Relaxed structures: R-3m PtCoO2(01-12) on Im-3m Nb(110)

4 cells of PtCoO2(01-12) on 9 of Nb(110), with [2-1-10] along [1-13]; the film is strained by +3.3% and −3.6% in the plane and +0.2% along its normal. The learned potential PET-MAD placed the film on the substrate, for up to three pairs of terminations. DFT then relaxed up to 6 Å on each side of the interface, with the rest of the substrate held and the rest of the film rigid, and the same atoms of each slab alone.

The strained slab of R-3m PtCoO2(01-12) alone (20 Co, 40 O and 20 Pt atoms), relaxed in r2SCAN+rVV10:
80
Lattice="0.951 5.3795 0 -12.3626 2.6897 0 0 0 24" pbc="T T F"
O -2.24 2.599 6.835
O -8.421 3.944 6.835
O -1.764 5.289 6.835
O -7.945 6.634 6.835
Co -3.573 1.459 7.335
Co -9.755 2.804 7.335
Co -3.098 4.149 7.335
Co -9.279 5.494 7.335
Pt -0.378 2.173 7.361
Pt -6.559 3.518 7.361
Pt 0.098 4.863 7.361
Pt -6.084 6.208 7.361
O -4.605 3.046 7.782
O -10.786 4.392 7.782
O -4.129 5.737 7.782
O -10.311 7.081 7.782
O -3.215 1.402 9.153
O -9.396 2.746 9.153
O -2.739 4.091 9.153
O -8.92 5.436 9.153
Co -4.168 2.971 9.631
Co -10.349 4.316 9.631
Co -3.692 5.661 9.631
Co -9.874 7.006 9.631
Pt -1.313 0.957 9.673
Pt -7.494 2.302 9.673
Pt -0.837 3.647 9.673
Pt -7.019 4.992 9.673
O -5.59 1.852 10.165
O -11.771 3.197 10.165
O -5.115 4.542 10.165
O -11.296 5.886 10.165
O -3.699 2.891 11.483
O -9.88 4.236 11.483
O -3.223 5.581 11.483
O -9.404 6.925 11.483
Co -5.12 1.769 12
Pt -1.792 2.443 11.999
Co -11.301 3.114 12
Pt -7.974 3.788 11.999
Co -4.644 4.459 12
Pt -1.317 5.133 11.999
Co -10.826 5.804 12
Pt -7.498 6.477 11.999
O 0.124 1.99 12.52
O -6.057 3.335 12.52
O 0.599 4.68 12.52
O -5.582 6.024 12.52
O -4.643 1.684 13.821
O -10.824 3.029 13.821
O -4.167 4.374 13.821
O -10.348 5.719 13.821
Pt -2.73 1.232 14.302
Pt -8.911 2.576 14.302
Pt -2.254 3.921 14.302
Pt -8.435 5.266 14.302
Co -5.576 3.248 14.356
Co -11.757 4.593 14.356
Co -5.1 5.938 14.356
Co -11.282 7.282 14.356
O -0.811 0.778 14.845
O -6.992 2.123 14.845
O -0.335 3.467 14.845
O -6.517 4.812 14.845
O -5.125 3.166 16.221
O -11.306 4.511 16.221
O -4.65 5.856 16.221
O -10.831 7.2 16.221
Pt -3.178 2.703 16.615
Pt -9.359 4.048 16.615
Pt -2.702 5.393 16.615
Pt -8.884 6.738 16.615
Co -0.455 0.718 16.653
Co -6.636 2.063 16.653
Co 0.021 3.408 16.653
Co -6.161 4.753 16.653
O -1.323 2.269 17.146
O -7.504 3.614 17.146
O -0.847 4.959 17.146
O -7.029 6.303 17.146
